Relaxed structures from a DFT study of an O vacancy near the interface of HfO2 on Si(001)

They can include metastable forms and reference structures, such as a clean host or a free molecule. Learned potentials proposed many of the starting structures, and made any amorphous part.

A periodic cell (H8Hf78O179Si208, charge +2), relaxed in HSE06:
473
Lattice="10.8885 10.8885 0 -10.8885 10.8885 0 -0.3885 -0.5417 31.6355" pbc="T T T"
O 1.325 9.353 0.169
O 1.334 20.243 0.178
O 1.189 4.142 0.278
O 1.199 15.046 0.292
Si -3.254 8.382 0.402
Si 7.641 8.382 0.397
Si 0.157 10.481 0.411
Si -5.531 10.705 0.439
Si 5.362 10.703 0.427
Si 0.163 21.368 0.417
Si 2.399 3.069 0.547
Si -0.025 5.179 0.645
Si 2.389 13.953 0.586
Si 2.382 8.222 0.698
Si -5.06 15.853 0.741
Si 5.831 15.855 0.737
Si -0.022 16.075 0.668
Si 2.386 19.109 0.713
Si -3.45 14.067 0.763
Si 7.435 14.064 0.76
Si 1.234 1.313 1.687
Si -1.566 9.481 1.701
Si 9.325 9.48 1.703
Si 1.221 12.196 1.701
Si -1.584 4.024 1.928
Si 3.967 4.098 1.931
Si -4.197 6.792 1.904
Si 6.693 6.794 1.9
Si -6.962 9.5 1.892
Si 3.924 9.5 1.879
Si -4.36 12.219 1.854
Si 6.527 12.216 1.851
Si -1.585 14.913 1.938
Si 3.971 14.991 1.941
Si 1.13 6.741 1.965
Si 1.132 17.635 1.983
Si -2.878 10.867 3.122
Si 8.011 10.868 3.12
Si -0.162 2.603 3.152
Si -5.607 8.122 3.24
Si -0.264 8.149 3.205
Si 5.28 8.125 3.232
Si -8.339 10.907 3.187
Si 2.551 10.903 3.186
Si -0.167 13.491 3.164
Si -0.266 19.043 3.214
Si 2.581 5.441 3.273
Si -2.837 5.469 3.298
Si -5.677 13.544 3.29
Si 5.217 13.544 3.291
Si 2.585 16.332 3.283
Si -2.84 16.361 3.301
Si 1.191 4.015 4.532
Si -4.223 9.513 4.533
Si 1.156 9.519 4.519
Si 6.664 9.514 4.53
Si 9.354 12.191 4.544
Si 1.192 14.903 4.536
Si 1.155 20.413 4.523
Si 3.908 6.804 4.622
Si -7.017 12.205 4.638
Si -1.538 12.189 4.551
Si 3.873 12.204 4.635
Si 6.63 14.949 4.574
Si -4.263 14.951 4.573
Si 3.911 17.694 4.632
Si -1.508 6.802 4.66
Si -1.51 17.693 4.663
Si -0.13 5.396 5.932
Si 2.517 8.168 5.922
Si -5.598 10.844 5.923
Si -0.189 10.847 5.927
Si 5.292 10.844 5.922
Si 10.698 10.851 5.927
Si -2.888 13.578 5.909
Si 8.005 13.577 5.909
Si -0.13 16.286 5.931
Si 2.516 19.059 5.924
Si 2.521 2.697 5.96
Si 5.267 5.415 5.951
Si -2.903 8.167 5.951
Si 7.982 8.17 5.951
Si 2.523 13.584 5.96
Si 5.271 16.301 5.953
Si 1.159 1.33 7.29
Si -1.521 4.049 7.268
Si 3.9 4.056 7.311
Si -4.257 6.791 7.29
Si 1.204 6.772 7.305
Si 6.629 6.795 7.288
Si -6.98 9.499 7.274
Si -1.537 9.502 7.315
Si 3.91 9.499 7.272
Si 9.35 9.505 7.315
Si -4.249 12.219 7.286
Si 1.161 12.217 7.288
Si 6.641 12.219 7.286
Si -1.521 14.938 7.264
Si 3.902 14.943 7.312
Si 1.203 17.662 7.304
Si -2.876 5.426 8.614
Si -5.636 8.132 8.643
Si 5.254 8.136 8.644
Si -8.34 10.863 8.618
Si 2.55 10.865 8.617
Si -0.179 13.589 8.645
Si -2.875 16.316 8.607
Si -0.18 2.699 8.65
Si 2.558 5.421 8.686
Si -0.177 8.129 8.66
Si -2.899 10.864 8.672
Si 7.99 10.865 8.675
Si -5.613 13.575 8.654
Si 5.277 13.575 8.656
Si 2.558 16.31 8.685
Si -0.178 19.018 8.658
Si -1.529 1.351 10.016
Si 1.178 4.046 10.027
Si -4.233 4.081 9.973
Si -6.955 6.775 10.038
Si -1.534 6.756 10.014
Si 3.935 6.778 10.035
Si -9.678 9.498 9.984
Si -4.289 9.492 10.009
Si 1.212 9.502 9.982
Si 6.601 9.495 10.014
Si -7.004 12.212 9.997
Si -1.528 12.241 10.009
Si 3.887 12.211 9.999
Si 1.18 14.934 10.025
Si -4.229 14.971 9.966
Si -1.535 17.645 10.012
Si -0.133 -0.013 11.336
Si -2.872 2.754 11.346
Si -2.945 8.09 11.347
Si 7.947 8.089 11.348
Si -0.132 10.882 11.331
Si -2.872 13.642 11.339
Si 2.542 2.676 11.383
Si -5.586 5.395 11.379
Si -0.167 5.413 11.397
Si 5.31 5.397 11.371
Si -8.329 8.149 11.365
Si 2.563 8.154 11.36
Si -5.664 10.855 11.367
Si 5.228 10.859 11.374
Si 2.544 13.567 11.383
Si -0.168 16.3 11.394
Si -1.538 9.494 12.571
Si 9.354 9.484 12.582
Si -4.311 12.318 12.609
Si 6.58 12.321 12.624
Si 3.939 4.029 12.705
Si 1.245 6.77 12.713
Si 3.934 14.914 12.72
Si 1.24 17.65 12.718
Si 1.195 1.324 12.78
Si -1.524 4.067 12.786
Si -4.261 6.733 12.795
Si 6.633 6.729 12.793
Si -7.006 9.49 12.775
Si 3.887 9.488 12.776
Si 1.195 12.218 12.779
Si -1.522 14.952 12.782
Si -2.907 10.934 13.789
Si 7.985 10.928 13.797
Si -0.199 8.152 13.937
Si -0.199 19.025 13.952
Si 2.654 5.41 14.077
Si -5.669 8.089 14.125
Si 5.226 8.084 14.125
Si -5.619 13.584 14.116
Si 5.278 13.597 14.137
Si 2.637 16.288 14.094
Si -0.124 2.731 14.151
Si -2.888 5.382 14.201
Si -8.344 10.861 14.18
Si 2.548 10.866 14.172
Si -0.125 13.619 14.158
Si -2.885 16.261 14.198
Si -4.215 9.601 15.138
Si 6.68 9.588 15.146
Si -1.653 1.332 15.274
Si -1.653 12.216 15.273
Si -1.415 6.782 15.4
Si -9.769 9.42 15.406
Si 1.126 9.427 15.393
Si -1.41 17.644 15.416
Si 1.316 4.096 15.494
Si -6.926 12.199 15.547
Si 3.975 12.182 15.549
Si 1.297 14.977 15.533
Si -4.295 4.056 15.612
Si -6.977 6.73 15.609
Si 3.936 6.719 15.613
Si -4.293 14.91 15.582
Si 8.122 8.342 16.42
Si -2.764 8.373 16.417
Si -0.549 10.617 16.52
Si 10.33 10.614 16.523
Si 2 7.632 16.614
Si 1.982 18.513 16.642
Si 0.359 5.882 16.68
Si -5.336 10.888 16.737
Si 5.567 10.868 16.751
Si -3.207 13.182 16.76
Si 7.679 13.191 16.756
Si 0.34 16.754 16.75
Si 2.919 2.975 16.875
Si 2.942 13.855 16.867
Si 5.151 5.197 17.089
Si -5.759 5.257 17.11
O -1.702 9.523 17.187
O 9.184 9.497 17.184
O -4.244 11.998 17.319
O 6.637 12.008 17.304
O -3.882 7.714 17.353
O 7.025 7.669 17.368
O 4.04 4.018 17.569
O 4.048 14.919 17.555
H -2.503 2.831 17.949
O -0.287 0.434 17.992
H 2.181 8.069 18.017
O -5.892 9.925 17.975
O 5.033 9.895 17.991
O -0.264 11.34 17.984
H -2.509 13.724 17.953
H 2.203 18.954 18.037
O 0.043 5.437 18.204
O 2.352 2.334 18.273
O 2.482 13.209 18.328
O 0.016 16.316 18.278
O 5.749 5.748 18.52
O -5.226 5.896 18.533
Hf 5.981 7.942 19.047
Hf -4.934 8.08 19.01
Hf 9.25 10.223 19.254
Hf -1.657 10.275 19.266
Hf 0.985 1.431 19.429
O -3.176 9.042 19.426
Hf 0.991 12.297 19.425
O 7.699 9.02 19.458
O -9.223 10.346 19.544
O 1.715 10.326 19.522
O 3.887 7.851 19.561
O -7.018 7.959 19.621
Hf 3.692 9.95 19.686
Hf -7.218 10.066 19.719
O -0.35 2.861 19.762
O -2.225 6.233 19.801
O -0.267 13.771 19.759
O -2.272 17.046 19.835
Hf -0.729 4.896 19.927
O -2.762 11.825 19.914
O 8.101 11.775 19.854
O 5.808 14.418 19.904
O 4.552 11.864 19.992
O -6.548 11.989 19.975
Hf 3.956 13.922 19.999
Hf -0.724 15.769 20.029
O -4.898 13.897 20.086
Hf -6.946 14.076 20.22
O -0.773 8.81 20.276
O -0.758 19.645 20.268
Hf -3.95 5.105 20.371
O 2.467 4.58 20.482
O 3.1 15.657 20.53
Hf -4.039 15.824 20.46
O -5.41 9.769 20.641
O -2.382 3.86 20.652
O 6.563 7.083 20.749
O -4.363 7.154 20.7
O 5.434 9.524 20.687
O -2.334 14.684 20.703
O -0.424 0.403 20.761
O -0.348 11.308 20.75
Hf -4.609 11.807 20.8
Hf 6.385 11.376 20.873
O 4.813 5.052 21.038
O 2.166 12.955 20.984
O 2.063 1.998 21.053
Hf 3.276 6.567 21.105
Hf -2.441 18.686 21.14
Hf -2.49 7.93 21.171
Hf 3.225 17.678 21.189
Hf -1.712 2.056 21.321
Hf -1.628 12.912 21.414
O 0.332 5.284 21.545
Hf 0.859 9.591 21.465
Hf -10.073 9.658 21.471
O 0.646 16.178 21.453
O 1.496 7.655 21.558
O -7.977 10.114 21.643
O 2.953 10.087 21.611
O 1.505 18.613 21.614
O -3.276 9.941 21.898
O 7.559 9.905 21.92
O 7.265 12.779 22.097
O -3.529 12.821 22.229
O 4.136 13.811 22.199
Hf 1.641 3.805 22.3
O 4.402 7.548 22.349
O -6.437 7.698 22.322
O -6.895 13.809 22.257
Hf 1.864 14.688 22.301
O -4.297 5.076 22.355
O -1.819 6.338 22.395
O -1.647 17.136 22.359
O -0.102 13.736 22.522
O -3.988 15.831 22.498
O -0.271 2.805 22.554
O 5.287 11.234 22.702
O -5.652 11.411 22.659
Hf 3.282 11.719 22.742
O -0.754 8.735 22.789
Hf 5.676 8.944 22.818
Hf -5.183 9.162 22.781
Hf -7.7 11.786 22.752
O -0.738 19.577 22.797
O 2.996 5.43 22.92
Hf 0.117 6.771 22.996
O 3.204 16.306 22.971
Hf 0.211 17.625 23.018
O 7.478 7.912 23.208
O -3.477 8 23.23
Hf -5.894 15.47 23.223
O -9.893 10.628 23.28
O 1.104 10.636 23.254
O 9.127 11.643 23.42
O -1.554 11.668 23.366
Hf 5.062 15.233 23.459
O 1.987 2.246 23.675
Hf 8.625 9.695 23.742
Hf -2.263 9.811 23.723
O 2.136 13.14 23.656
Hf -3.1 6.049 24.012
O 0.954 15.914 24.042
Hf -3.013 16.853 24.023
Hf 0.154 1.475 24.1
O 0.842 5.054 24.053
Hf 6.9 12.299 24.069
Hf -4.168 12.413 24.114
Hf 0.283 12.388 24.07
O 1.611 7.752 24.318
O -4.203 10.38 24.415
O 6.342 14.141 24.44
O -4.966 14.163 24.4
O 1.676 18.574 24.361
O 5.784 6.001 24.52
O 6.722 10.305 24.509
O -7.599 10.632 24.477
O 3.335 10.633 24.482
O -5.15 5.964 24.587
O -0.962 6.682 24.817
O -5.906 8.608 24.77
O 4.973 8.569 24.765
O -0.923 17.51 24.817
Hf 2.591 6.025 24.944
Hf 2.686 16.848 24.983
O 3.659 4.292 25.084
O -2.328 4.481 25.204
O 3.751 15.031 25.193
O -2.311 15.286 25.207
Hf -9.233 9.57 25.281
Hf 1.678 9.588 25.274
O 0.24 2.861 25.535
O 5.16 12.266 25.535
O 0.311 13.75 25.542
O -5.802 12.241 25.603
O -2.013 9.633 25.698
O 8.937 9.598 25.696
O -2.926 12.409 25.747
Hf -0.379 4.813 25.768
O -3.228 7.091 25.799
O -10.162 11.289 25.792
O 0.763 11.306 25.783
O 8.07 12.362 25.777
Hf -0.329 15.674 25.774
O -3.203 17.943 25.817
Hf -6.128 10.287 25.916
Hf 4.836 10.295 25.879
Hf 5.704 7.239 26.134
Hf -5.194 7.288 26.136
Hf -6.511 13.926 26.401
O 1.405 5.697 26.536
O -7.207 6.832 26.513
O 3.666 6.843 26.475
Hf -1.453 7.789 26.559
Hf 4.357 13.76 26.607
O 1.453 16.523 26.551
Hf -1.443 18.641 26.585
O 0.364 8.726 26.717
O 0.376 19.573 26.729
Hf -3.11 3.281 26.786
O -7.837 9.507 26.788
O 3.095 9.521 26.768
Hf -3.071 14.167 26.866
O 5.905 15.015 26.937
O -4.925 15.074 26.9
O 6.233 9.179 27.05
O -4.655 9.211 27.053
O 2.515 2.71 27.343
O -1.126 3.389 27.333
Hf -2.869 10.742 27.324
Hf 8.048 10.752 27.303
O -1.088 14.269 27.339
Hf 0.484 1.829 27.36
Hf 0.482 12.706 27.38
O 2.479 13.57 27.439
O -0.996 6.004 27.495
O -0.971 16.856 27.492
O -1.049 0.489 27.881
O 4.514 11.28 27.906
O -1.054 11.378 27.861
O -6.375 11.192 27.957
O -3.763 12.575 28.028
O 7.095 12.575 27.987
O -4.745 6.731 28.124
Hf 2.352 6.665 28.122
O 6.14 6.718 28.128
Hf 2.355 17.545 28.147
O -1.967 8.907 28.203
O 8.93 8.887 28.203
O 1.444 11.107 28.547
O -9.443 11.105 28.551
O -3.056 4.317 28.702
O 3.692 5.272 28.665
Hf -0.054 9.724 28.71
O -3.042 15.199 28.744
O 3.67 16.148 28.711
Hf -0.051 20.61 28.717
Hf -7.753 9.934 28.834
Hf 3.15 9.946 28.784
O -6.131 13.829 28.76
O 4.744 13.815 28.826
Hf -5.015 4.879 28.897
Hf -5.029 15.756 28.903
Hf -0.818 4.624 29.004
O -9.233 8.462 29.002
O 1.671 8.475 28.975
Hf -0.814 15.505 29.038
O 0.525 2.985 29.072
O 0.495 13.863 29.121
Hf 2.497 3.623 29.166
O 1.21 5.366 29.162
O -6.514 8.422 29.225
Hf -4.529 8.478 29.213
O 4.393 8.454 29.215
Hf 6.375 8.473 29.198
O -3.939 10.434 29.194
O 6.963 10.433 29.173
Hf 2.456 14.519 29.244
O 1.19 16.26 29.195
Hf -5.232 12.046 29.288
Hf 5.687 12.039 29.303
O -3.4 7.365 30.508
O 7.496 7.361 30.505
O -0.664 10.248 30.524
O 10.225 10.238 30.529
O -6.452 10.841 30.644
O 4.456 10.845 30.628
O -8.121 13.321 30.744
O -5.493 4.851 30.81
O 2.755 13.299 30.785
O -5.513 15.729 30.81
O -1.111 5.095 30.901
H -3.64 13.193 30.913
H 7.241 13.187 30.905
O -1.11 15.997 30.926
H 2.642 7.01 31.172
H 2.649 17.892 31.191
O -4.809 9.011 31.579
O 6.09 9.014 31.573

A periodic cell (H8Hf78O179Si208, charge +1, net moment 1 μB), relaxed in HSE06:
473
Lattice="10.8885 10.8885 0 -10.8885 10.8885 0 -0.3885 -0.5417 31.6355" pbc="T T T"
O 1.323 9.347 0.168
O 1.339 20.245 0.182
O 1.19 4.137 0.293
O 1.197 15.043 0.3
Si -3.256 8.383 0.389
Si 7.649 8.391 0.397
Si 0.167 10.486 0.408
Si -5.532 10.704 0.444
Si 5.383 10.724 0.422
Si 0.165 21.368 0.414
Si 2.406 3.07 0.553
Si 2.4 13.96 0.576
Si -0.014 5.185 0.66
Si 2.392 8.226 0.697
Si -5.055 15.858 0.736
Si 5.834 15.859 0.727
Si -0.019 16.077 0.67
Si 2.39 19.11 0.714
Si -3.447 14.069 0.761
Si 7.443 14.072 0.76
Si 1.236 1.314 1.686
Si -1.564 9.482 1.69
Si 9.332 9.483 1.707
Si 1.232 12.2 1.695
Si -1.581 4.03 1.933
Si 3.973 4.103 1.933
Si -4.194 6.794 1.899
Si 6.697 6.799 1.896
Si -6.962 9.501 1.897
Si 3.936 9.513 1.867
Si -4.359 12.222 1.854
Si 6.538 12.227 1.859
Si -1.584 14.915 1.938
Si 3.978 14.995 1.938
Si 1.143 6.748 1.971
Si 1.136 17.637 1.985
Si -2.875 10.867 3.117
Si 8.018 10.872 3.124
Si -0.159 2.605 3.152
Si -5.604 8.122 3.239
Si 5.283 8.131 3.226
Si -0.262 8.155 3.2
Si -8.34 10.908 3.189
Si 2.558 10.906 3.182
Si -0.162 13.492 3.159
Si -0.262 19.044 3.217
Si 2.588 5.443 3.277
Si -2.838 5.473 3.299
Si -5.673 13.547 3.291
Si 5.22 13.55 3.294
Si 2.589 16.332 3.283
Si -2.839 16.364 3.3
Si 1.193 4.017 4.531
Si -4.221 9.514 4.53
Si 1.159 9.524 4.515
Si 6.666 9.517 4.528
Si -1.535 12.19 4.546
Si 9.359 12.195 4.548
Si 1.194 14.904 4.535
Si 1.157 20.414 4.527
Si 3.913 6.811 4.621
Si -7.016 12.208 4.636
Si 3.875 12.208 4.635
Si -4.261 14.954 4.572
Si 6.631 14.954 4.577
Si 3.913 17.695 4.633
Si -1.506 6.808 4.656
Si -1.509 17.694 4.663
Si -0.13 5.399 5.928
Si 5.269 5.419 5.949
Si -2.902 8.169 5.949
Si 2.517 8.171 5.919
Si -5.597 10.845 5.921
Si -0.187 10.849 5.924
Si 5.293 10.846 5.921
Si 10.7 10.853 5.931
Si -2.886 13.578 5.906
Si 8.006 13.579 5.91
Si -0.13 16.287 5.931
Si 2.518 19.06 5.926
Si 2.522 2.699 5.959
Si 7.982 8.172 5.95
Si 2.524 13.585 5.96
Si 5.271 16.303 5.957
Si 1.161 1.333 7.291
Si -1.52 4.053 7.266
Si 3.899 4.061 7.308
Si -4.256 6.795 7.29
Si 1.203 6.775 7.301
Si 6.629 6.796 7.288
Si -6.978 9.501 7.274
Si -1.536 9.505 7.312
Si 3.909 9.501 7.27
Si 9.349 9.507 7.315
Si -4.249 12.22 7.283
Si 1.16 12.218 7.288
Si 6.641 12.22 7.286
Si -1.522 14.938 7.265
Si 3.901 14.944 7.313
Si 1.202 17.662 7.305
Si -0.18 2.703 8.648
Si -2.875 5.427 8.613
Si -5.635 8.135 8.643
Si 5.251 8.136 8.643
Si -8.34 10.865 8.618
Si 2.549 10.864 8.617
Si -5.615 13.578 8.649
Si -0.18 13.588 8.646
Si -2.878 16.316 8.607
Si 2.555 5.423 8.684
Si -0.177 8.129 8.657
Si -2.899 10.865 8.67
Si 7.988 10.866 8.675
Si 5.276 13.574 8.656
Si 2.556 16.309 8.685
Si -0.18 19.018 8.658
Si -1.53 1.355 10.012
Si 1.177 4.048 10.027
Si -4.232 4.082 9.971
Si -6.956 6.777 10.035
Si -1.534 6.758 10.014
Si 3.93 6.779 10.035
Si -9.681 9.501 9.982
Si -4.289 9.494 10.009
Si 1.209 9.501 9.982
Si 6.597 9.494 10.013
Si -7.004 12.217 9.995
Si -1.53 12.24 10.01
Si 3.884 12.21 9.999
Si 1.177 14.933 10.025
Si -4.236 14.972 9.964
Si -1.539 17.645 10.011
Si -0.138 -0.009 11.333
Si -2.875 2.753 11.345
Si -2.944 8.092 11.347
Si 7.94 8.089 11.348
Si -0.135 10.879 11.332
Si -2.879 13.642 11.335
Si 2.538 2.677 11.383
Si -5.586 5.396 11.375
Si -0.169 5.413 11.398
Si 5.3 5.395 11.371
Si -8.331 8.151 11.36
Si 2.558 8.153 11.363
Si -5.664 10.86 11.363
Si 5.223 10.855 11.374
Si 2.54 13.563 11.384
Si -0.173 16.299 11.391
Si -1.539 9.492 12.577
Si 9.347 9.49 12.576
Si -4.313 12.319 12.613
Si 6.577 12.317 12.62
Si 3.93 4.029 12.711
Si 1.239 6.769 12.718
Si 3.934 14.914 12.712
Si 1.237 17.65 12.71
Si 1.189 1.326 12.78
Si -1.527 4.067 12.786
Si -4.261 6.734 12.791
Si 6.622 6.729 12.792
Si -7.009 9.498 12.766
Si 3.88 9.487 12.78
Si 1.192 12.212 12.781
Si -1.531 14.95 12.776
Si -2.906 10.937 13.795
Si 7.976 10.925 13.801
Si -0.202 8.149 13.946
Si -0.204 19.03 13.938
Si 2.639 5.405 14.087
Si -5.667 8.102 14.11
Si 5.214 8.078 14.13
Si -5.627 13.581 14.121
Si -0.135 13.617 14.148
Si 5.274 13.589 14.128
Si 2.635 16.288 14.081
Si -0.133 2.727 14.156
Si -2.893 5.381 14.2
Si -8.349 10.861 14.177
Si 2.546 10.864 14.182
Si -2.896 16.259 14.191
Si -4.216 9.605 15.141
Si 6.666 9.586 15.149
Si -1.665 1.33 15.28
Si -1.649 12.214 15.282
Si -1.422 6.777 15.406
Si -9.775 9.419 15.399
Si 1.121 9.423 15.405
Si -1.423 17.652 15.393
Si 1.299 4.093 15.508
Si 1.294 14.967 15.507
Si -4.3 4.046 15.598
Si -6.976 6.746 15.579
Si 3.918 6.713 15.622
Si -6.937 12.195 15.551
Si 3.968 12.194 15.552
Si -4.301 14.911 15.583
Si 8.109 8.339 16.419
Si -2.764 8.376 16.422
Si -0.547 10.619 16.543
Si 10.322 10.608 16.521
Si 1.979 7.618 16.631
Si 1.981 18.509 16.626
Si 0.329 5.865 16.714
Si -5.343 10.886 16.741
Si 0.334 16.751 16.7
Si 5.553 10.872 16.751
Si -3.212 13.183 16.759
Si 7.669 13.192 16.768
Si 2.899 2.963 16.886
Si 2.919 13.859 16.876
Si 5.137 5.188 17.096
Si 5.112 16.147 17.058
O -1.701 9.518 17.193
O 9.183 9.484 17.177
O -3.888 7.719 17.349
O -4.256 12.005 17.311
O 6.642 11.994 17.295
O 7.013 7.659 17.364
O 3.982 14.988 17.469
O 4.027 4.006 17.568
H -2.496 2.835 17.947
O -0.284 0.417 17.99
H 2.174 8.063 18.028
O -5.892 9.924 17.978
O 5.019 9.906 17.993
O -0.262 11.328 18.007
H -2.517 13.726 17.952
H 2.209 18.934 18.026
O -0.017 5.41 18.227
O -0.022 16.302 18.212
O 2.329 2.322 18.28
O 2.449 13.184 18.298
O 5.736 5.738 18.524
O -5.222 5.881 18.487
Hf -4.919 8.087 19.024
Hf 5.971 7.939 19.052
Hf 9.266 10.195 19.259
Hf -1.639 10.253 19.292
O -3.163 9.027 19.431
O 7.698 9.008 19.449
Hf 1.039 12.292 19.448
Hf 0.965 1.408 19.452
O -9.227 10.318 19.545
O 1.7 10.297 19.532
O 3.879 7.843 19.557
O -6.986 7.926 19.623
O 5.93 14.229 19.613
Hf -7.226 10.024 19.729
Hf 3.678 9.958 19.7
O -0.394 2.842 19.769
O -2.292 6.204 19.796
O 8.119 11.749 19.832
O -0.254 13.738 19.799
O -2.78 11.798 19.91
O -2.291 17.031 19.857
Hf -0.804 4.876 19.963
O 4.509 11.871 20.043
O -6.565 11.965 19.979
Hf -0.754 15.737 19.956
O -4.915 13.881 20.083
Hf -4.093 5.046 20.243
Hf 4.083 14.004 20.226
Hf -6.958 14.055 20.224
O -0.77 8.767 20.291
O -0.759 19.604 20.275
O 2.466 4.567 20.487
O 2.662 15.431 20.512
Hf -4.05 15.814 20.474
O -5.403 9.758 20.64
O -2.457 3.861 20.729
O -4.367 7.159 20.72
O 5.436 9.508 20.66
O -2.358 14.652 20.66
O -0.417 0.371 20.766
O 6.546 7.076 20.757
O -0.364 11.276 20.768
Hf 6.381 11.362 20.826
Hf -4.626 11.796 20.798
O 4.807 5.037 21.047
O 2.058 1.993 21.054
Hf 3.277 6.559 21.099
O 2.161 12.838 21.056
Hf -2.502 7.874 21.172
Hf 3.381 17.524 21.189
Hf -2.465 18.691 21.161
Hf -1.729 2.039 21.316
O 5.001 15.981 21.261
Hf -1.649 12.886 21.401
O 0.321 5.266 21.542
Hf -10.048 9.576 21.474
Hf 0.858 9.575 21.476
O 0.418 16.168 21.499
O 1.496 7.63 21.563
O 2.951 10.049 21.63
O -7.976 10.1 21.646
O 1.55 18.539 21.609
O -3.265 9.911 21.903
O 7.558 9.889 21.903
O 7.245 12.738 22.044
O -3.546 12.811 22.227
O 4.218 13.69 22.248
Hf 1.7 14.682 22.243
Hf 1.632 3.793 22.294
O 4.388 7.549 22.347
O -6.893 13.788 22.26
O -1.806 6.304 22.422
O -6.465 7.711 22.366
O -1.732 17.19 22.424
O -0.269 2.792 22.547
O -0.173 13.713 22.547
O -4 15.808 22.516
O 5.287 11.186 22.685
O -5.653 11.386 22.666
Hf 3.278 11.742 22.71
O -0.735 8.708 22.809
Hf 5.648 8.962 22.804
Hf -5.164 9.141 22.779
Hf -7.702 11.766 22.754
O -0.752 19.587 22.801
O 2.995 5.42 22.92
Hf 0.136 6.759 22.993
O 3.058 16.285 22.957
Hf 0.179 17.631 23.003
O 7.432 7.943 23.247
Hf -5.904 15.45 23.228
O -3.452 7.981 23.253
O -9.889 10.603 23.285
O 1.089 10.602 23.283
Hf 5.056 15.376 23.277
O -1.577 11.651 23.382
O 9.114 11.662 23.405
O 2.102 13.148 23.637
O 1.985 2.232 23.673
Hf 8.598 9.716 23.738
Hf -2.251 9.783 23.723
Hf 6.879 12.366 24.032
Hf -3.043 16.869 24.04
Hf 0.154 1.461 24.089
O 0.852 5.046 24.062
Hf -3.011 6.05 24.09
Hf -4.152 12.39 24.121
Hf 0.279 12.369 24.077
O 0.875 15.913 24.055
O 6.403 14.252 24.157
O 1.626 7.745 24.324
O -4.191 10.366 24.418
O -4.993 14.133 24.422
O 1.644 18.575 24.37
O -5.08 6.007 24.464
O 5.742 6.009 24.529
O 6.717 10.357 24.537
O -7.601 10.626 24.491
O 3.332 10.687 24.499
O -0.94 6.675 24.842
O -5.896 8.601 24.772
O 4.955 8.607 24.757
O -0.948 17.522 24.839
Hf 2.607 6.024 24.938
Hf 2.627 16.832 24.957
O 3.649 4.278 25.08
O 3.805 15.092 25.112
O -2.34 15.29 25.228
O -2.293 4.468 25.259
Hf -9.242 9.566 25.272
Hf 1.7 9.597 25.258
O 0.238 2.846 25.534
O 5.182 12.364 25.485
O 0.281 13.742 25.542
O -5.777 12.209 25.621
O -2.011 9.617 25.711
O 8.937 9.605 25.691
Hf -0.342 4.801 25.787
Hf 4.862 10.357 25.838
O -10.16 11.285 25.793
O 0.774 11.304 25.797
O -2.919 12.401 25.765
O 8.044 12.41 25.764
Hf -0.36 15.676 25.774
O -3.226 17.947 25.837
O -3.208 7.071 25.86
Hf -6.129 10.265 25.923
Hf -5.194 7.26 26.1
Hf 5.686 7.279 26.127
Hf -6.49 13.912 26.375
O 1.43 5.683 26.544
O -7.208 6.811 26.47
O 3.667 6.848 26.48
Hf 4.354 13.838 26.54
Hf -1.421 7.79 26.585
O 1.438 16.507 26.556
Hf -1.455 18.642 26.578
O 0.389 8.73 26.723
O 0.363 19.579 26.74
Hf -3.063 3.287 26.841
O -7.844 9.486 26.794
O 3.129 9.521 26.75
Hf -3.067 14.158 26.882
O 5.95 15.03 26.887
O -4.921 15.056 26.911
O 6.235 9.204 27.037
O -4.669 9.174 27.057
O 2.535 2.696 27.334
Hf -2.851 10.734 27.333
Hf 8.044 10.761 27.284
Hf 0.503 1.822 27.36
O -1.081 3.389 27.369
Hf 0.491 12.716 27.37
O 2.489 13.597 27.403
O -1.087 14.273 27.355
O -0.959 6.004 27.524
O -0.977 16.868 27.507
O -1.047 0.489 27.868
O 4.537 11.297 27.87
O -1.04 11.385 27.866
O -6.378 11.173 27.964
O -3.751 12.565 28.05
O 7.137 12.585 28.01
O -4.769 6.718 28.108
Hf 2.362 6.66 28.121
O 6.134 6.728 28.121
Hf 2.362 17.552 28.123
O -1.932 8.915 28.217
O 8.906 8.893 28.203
O 1.471 11.118 28.543
O -9.446 11.098 28.557
O -3.047 4.321 28.728
O 3.708 5.273 28.662
Hf -0.025 9.738 28.71
Hf 3.175 9.946 28.738
O 3.681 16.153 28.675
Hf -0.063 20.605 28.706
Hf -7.768 9.923 28.83
O -6.129 13.819 28.777
O 4.76 13.837 28.789
O -3.04 15.205 28.753
Hf -5.01 4.872 28.886
Hf -5.021 15.765 28.897
Hf -0.763 4.627 29.029
O -9.246 8.455 29.001
O 1.7 8.479 28.97
Hf -0.798 15.516 29.038
O 0.566 2.974 29.085
O 0.517 13.873 29.114
Hf 2.536 3.606 29.16
O 1.238 5.358 29.182
O -6.542 8.398 29.231
Hf -4.561 8.46 29.192
O 4.429 8.487 29.232
Hf 6.408 8.484 29.182
O -3.945 10.41 29.185
O 6.966 10.447 29.162
Hf 2.473 14.529 29.219
O 1.21 16.27 29.196
Hf -5.233 12.032 29.286
Hf 5.688 12.053 29.279
O -3.419 7.361 30.496
O 7.508 7.369 30.508
O 10.221 10.231 30.528
O -0.643 10.265 30.523
O -6.452 10.834 30.649
O 4.492 10.886 30.634
O -5.501 4.852 30.8
O -8.106 13.321 30.757
O 2.77 13.325 30.776
O -5.512 15.736 30.808
O -1.095 5.109 30.917
H -3.63 13.19 30.915
H 7.254 13.188 30.91
O -1.101 16.004 30.928
H 2.651 7.01 31.173
H 2.654 17.892 31.196
O -4.815 9.009 31.59
O 6.112 9.034 31.584
